Relaxed structures: P21/c Ag2SiS3(001) on F-43m BP(100)

1 cell of Ag2SiS3(001) on 4 of BP(100), with [100] along [01-1]; the film is strained by −2.8% and −3.2% in the plane and +4.2% along its normal. The learned potential PET-MAD placed the film on the substrate, for up to three pairs of terminations. DFT then relaxed up to 6 Å on each side of the interface, with the rest of the substrate held and the rest of the film rigid, and the same atoms of each slab alone.

The interface (16 Ag, 40 B, 40 P, 24 S and 8 Si atoms), relaxed in r2SCAN+rVV10:
128
Lattice="0 6.4021 0 -6.4021 0 0 0 0 60.48" pbc="T T F"
B -3.207 3.197 7.606
B -0.006 6.398 7.606
P -3.199 1.452 7.884
P -0.001 1.741 7.881
P -6.4 4.653 7.884
P -3.202 4.942 7.881
B -4.802 1.599 9.077
B -1.598 1.602 9.079
B -4.799 4.803 9.079
B -1.601 4.8 9.077
P -4.797 0 10.222
P -1.602 0 10.221
P -4.803 3.201 10.221
P -1.596 3.201 10.222
B -3.2 0.001 11.347
B 0 0 11.347
B -6.401 3.202 11.347
B -3.201 3.201 11.347
P -3.201 1.601 12.478
P 0 1.601 12.478
P -3.201 4.802 12.478
P 0 4.802 12.478
B -4.802 1.601 13.61
B -1.601 1.601 13.61
B -4.802 4.802 13.61
B -1.601 4.802 13.61
P -4.802 0 14.741
P -1.601 0 14.741
P -4.802 3.201 14.741
P -1.601 3.201 14.741
B -3.201 0 15.873
B 0 0 15.873
B -3.201 3.201 15.873
B 0 3.201 15.873
P -3.201 1.601 17.005
P 0 1.601 17.005
P -3.201 4.802 17.005
P 0 4.802 17.005
B -4.802 1.601 18.136
B -1.601 1.601 18.136
B -4.802 4.802 18.136
B -1.601 4.802 18.136
P -4.802 0 19.268
P -1.601 0 19.268
P -4.802 3.201 19.268
P -1.601 3.201 19.268
B -3.201 0 20.4
B 0 0 20.4
B -3.201 3.201 20.4
B 0 3.201 20.4
P -3.201 1.601 21.532
P 0 1.601 21.532
P -3.201 4.802 21.532
P 0 4.802 21.532
B -4.802 1.601 22.663
B -1.601 1.601 22.663
B -4.802 4.802 22.663
B -1.601 4.802 22.663
P -4.804 3.21 23.795
P -1.597 3.21 23.797
P -4.799 6.392 23.796
P -1.602 6.393 23.797
B -6.399 3.207 24.941
B -3.201 3.217 24.918
B -6.401 6.387 24.923
B -3.202 6.397 24.94
P -6.399 1.582 26.032
P -3.202 1.623 26.026
P -6.4 4.806 26.102
P -3.2 4.795 26.098
B -1.602 1.599 27.148
B -4.797 1.607 27.162
B -4.797 4.805 27.271
B -1.602 4.794 27.267
P -1.689 0.049 28.317
P -4.702 0.055 28.329
P -1.521 3.139 28.335
P -4.886 3.158 28.337
B -3.19 0.222 29.49
B -6.4 2.973 29.487
Ag -0.009 0.63 29.962
Ag -3.197 2.566 30.025
S -0.164 3.861 31.125
S -3.045 5.673 31.092
S -6.075 0.533 32.446
Si -3.889 0.431 32.642
S -3.551 2.574 32.559
Si -5.737 2.681 32.667
Ag -0.956 5.484 34.085
S -0.144 3.178 34.529
S -3.301 6.127 34.522
Ag -1.785 1.573 35.715
Ag -4.986 4.705 35.763
S -6.388 0.184 36.948
S -3.487 3.055 36.978
Ag -4.006 0.666 37.459
S -0.396 3.488 38.413
Si -0.528 5.628 38.73
Si -2.535 3.612 38.754
S -2.667 5.752 39.071
Ag -5.459 2.174 40.027
S -3.076 2.655 40.536
S -5.979 6.186 40.505
Ag -4.476 4.538 41.717
Ag -1.276 1.268 41.768
S -6.277 3.149 42.951
S -2.775 6.019 42.983
Ag -2.258 3.629 43.462
S -5.867 0.05 44.417
Si -5.736 2.191 44.734
Si -3.727 0.174 44.757
S -3.597 2.315 45.075
Ag -0.805 5.137 46.029
S -0.285 2.749 46.509
S -3.186 5.62 46.541
Ag -1.785 1.099 47.723
Ag -4.986 4.231 47.771
S -3.498 2.561 48.972
S -0.012 6.098 49.038
Ag -4.009 0.163 49.36
S -0.42 2.997 50.436
Si -2.555 3.088 50.767
Si -0.578 5.125 50.816
S -2.726 5.25 51.01
Ag -5.354 1.454 51.814
S -3.066 2.167 52.579
S -6.255 5.718 52.688
Ag -4.581 4.038 52.859

The strained slab of P21/c Ag2SiS3(001) alone (16 Ag, 24 S and 8 Si atoms), relaxed in r2SCAN+rVV10:
48
Lattice="0 6.4021 0 -6.4021 0 0 0 0 35.84" pbc="T T F"
Ag -1.347 1.8 6.777
S -2.996 0.09 6.986
S -6.225 3.677 7.106
Ag -2.139 4.339 7.847
S -5.893 0.564 8.644
Si -3.737 0.677 8.857
Si -5.733 2.725 8.907
S -3.591 2.81 9.247
Ag -0.779 5.659 10.284
S -3.188 6.102 10.641
S -0.286 3.251 10.697
Ag -1.76 1.57 11.889
Ag -4.962 4.702 11.937
S -6.364 0.18 13.122
S -3.462 3.051 13.153
Ag -3.982 0.663 13.633
S -0.371 3.485 14.588
Si -2.511 3.608 14.928
Si -0.503 5.625 14.905
S -2.643 5.749 15.245
Ag -5.434 2.17 16.201
S -3.052 2.651 16.71
S -5.954 6.183 16.679
Ag -1.251 1.264 17.942
Ag -4.451 4.535 17.891
S -6.252 3.146 19.125
S -2.75 6.016 19.157
Ag -2.234 3.626 19.636
S -5.842 0.047 20.591
Si -3.703 0.171 20.932
Si -5.712 2.188 20.908
S -3.573 2.311 21.249
Ag -0.78 5.134 22.203
S -0.261 2.745 22.683
S -3.162 5.616 22.715
Ag -1.76 1.096 23.898
Ag -4.962 4.228 23.945
S -3.473 2.558 25.146
S -6.389 6.095 25.212
Ag -3.984 0.16 25.534
S -0.395 2.994 26.61
Si -2.531 3.085 26.941
Si -0.554 5.122 26.99
S -2.702 5.247 27.184
Ag -5.33 1.45 27.988
S -3.041 2.164 28.753
S -6.23 5.714 28.862
Ag -4.556 4.035 29.033

The interface (16 Ag, 40 B, 40 P, 24 S and 8 Si atoms), relaxed in r2SCAN+rVV10:
128
Lattice="0 6.4021 0 -6.4021 0 0 0 0 60.48" pbc="T T F"
B -3.207 3.197 7.613
B -0.006 6.398 7.613
P -3.199 1.452 7.89
P -0.001 1.741 7.887
P -6.4 4.653 7.89
P -3.202 4.942 7.887
B -4.802 1.599 9.083
B -1.598 1.602 9.086
B -4.799 4.803 9.086
B -1.601 4.8 9.083
P -4.797 0 10.229
P -1.602 0 10.227
P -4.803 3.201 10.227
P -1.596 3.201 10.229
B -3.2 0.001 11.354
B 0 0 11.353
B -6.401 3.202 11.354
B -3.201 3.201 11.353
P -3.201 1.601 12.484
P 0 1.601 12.484
P -3.201 4.802 12.484
P 0 4.802 12.484
B -4.802 1.601 13.616
B -1.601 1.601 13.616
B -4.802 4.802 13.616
B -1.601 4.802 13.616
P -4.802 0 14.748
P -1.601 0 14.748
P -4.802 3.201 14.748
P -1.601 3.201 14.748
B -3.201 0 15.879
B 0 0 15.879
B -3.201 3.201 15.879
B 0 3.201 15.879
P -3.201 1.601 17.011
P 0 1.601 17.011
P -3.201 4.802 17.011
P 0 4.802 17.011
B -4.802 1.601 18.143
B -1.601 1.601 18.143
B -4.802 4.802 18.143
B -1.601 4.802 18.143
P -4.802 0 19.275
P -1.601 0 19.275
P -4.802 3.201 19.275
P -1.601 3.201 19.275
B -3.201 0 20.406
B 0 0 20.406
B -3.201 3.201 20.406
B 0 3.201 20.406
P -3.201 1.601 21.538
P 0 1.601 21.538
P -3.201 4.802 21.538
P 0 4.802 21.538
B -4.802 1.601 22.67
B -1.601 1.601 22.67
B -4.802 4.802 22.67
B -1.601 4.802 22.67
P -4.803 3.208 23.802
P -1.596 3.208 23.803
P -4.799 6.391 23.804
P -1.601 6.392 23.805
B -6.398 3.2 24.948
B -3.2 3.21 24.923
B -6.4 6.382 24.932
B -3.201 6.39 24.948
P -6.397 1.576 26.043
P -3.2 1.616 26.034
P -6.398 4.797 26.11
P -3.198 4.784 26.105
B -4.793 1.599 27.171
B -1.602 1.59 27.158
B -4.795 4.791 27.278
B -1.599 4.778 27.274
P -4.692 0.04 28.33
P -1.691 0.034 28.316
P -4.878 3.146 28.355
P -1.52 3.126 28.353
B -3.184 0.195 29.499
B -6.395 2.94 29.501
Ag -0.005 0.593 29.954
Ag -3.196 2.511 30.047
S -3.041 5.565 31.053
S -0.167 3.737 31.184
S -6.063 0.383 32.437
Si -3.876 0.284 32.634
S -3.545 2.431 32.592
Si -5.727 2.526 32.694
Ag -0.943 5.316 34.068
S -3.293 5.949 34.506
S -0.146 3.01 34.554
Ag -1.771 1.393 35.716
Ag -4.973 4.525 35.764
S -6.375 0.004 36.949
S -3.473 2.875 36.98
Ag -3.992 0.486 37.46
S -0.382 3.308 38.415
Si -0.514 5.448 38.732
Si -2.522 3.432 38.755
S -2.653 5.572 39.073
Ag -5.445 1.994 40.028
S -3.063 2.475 40.538
S -5.965 6.006 40.507
Ag -4.462 4.358 41.719
Ag -1.262 1.087 41.77
S -6.263 2.969 42.953
S -2.761 5.839 42.985
Ag -2.244 3.449 43.463
S -5.853 6.272 44.418
Si -5.722 2.011 44.735
Si -3.714 6.396 44.759
S -3.583 2.135 45.077
Ag -0.791 4.957 46.031
S -0.272 2.568 46.51
S -3.172 5.44 46.542
Ag -1.771 0.919 47.725
Ag -4.973 4.051 47.772
S -3.494 2.389 49.04
S -6.382 5.913 48.963
Ag -3.986 6.384 49.366
S -0.407 2.812 50.43
Si -2.535 2.959 50.823
Si -0.507 4.947 50.752
S -2.664 5.11 51.015
Ag -5.246 1.369 51.803
S -5.954 5.47 52.541
S -3.107 2.243 52.708
Ag -1.423 0.573 52.848

The strained slab of P21/c Ag2SiS3(001) alone (16 Ag, 24 S and 8 Si atoms), relaxed in r2SCAN+rVV10:
48
Lattice="0 6.4021 0 -6.4021 0 0 0 0 35.84" pbc="T T F"
Ag -4.516 4.791 6.787
S -6.222 3.137 6.971
S -2.638 6.304 7.138
Ag -1.973 3.983 7.855
S -5.763 0.249 8.649
Si -3.606 0.404 8.928
Si -5.647 2.408 8.85
S -3.512 2.544 9.256
Ag -0.682 5.377 10.289
S -0.204 2.964 10.635
S -3.086 5.83 10.716
Ag -1.678 1.299 11.893
Ag -4.88 4.431 11.941
S -6.282 6.312 13.126
S -3.381 2.781 13.157
Ag -3.9 0.392 13.637
S -0.289 3.214 14.592
Si -2.429 3.337 14.932
Si -0.421 5.354 14.909
S -2.561 5.478 15.249
Ag -5.353 1.9 16.205
S -2.97 2.381 16.714
S -5.872 5.912 16.683
Ag -1.169 0.993 17.946
Ag -4.37 4.264 17.895
S -6.17 2.875 19.129
S -2.668 5.745 19.161
Ag -2.152 3.355 19.64
S -5.76 6.178 20.595
Si -5.63 1.917 20.912
Si -3.621 6.302 20.936
S -3.491 2.041 21.253
Ag -0.699 4.863 22.207
S -0.179 2.474 22.687
S -3.08 5.346 22.719
Ag -1.678 0.825 23.901
Ag -4.88 3.957 23.949
S -6.289 5.819 25.14
S -3.401 2.295 25.217
Ag -3.894 6.29 25.543
S -0.314 2.718 26.607
Si -0.414 4.853 26.928
Si -2.442 2.865 26.999
S -2.572 5.016 27.192
Ag -5.153 1.275 27.98
S -5.861 5.375 28.717
S -3.014 2.149 28.885
Ag -1.331 0.479 29.025
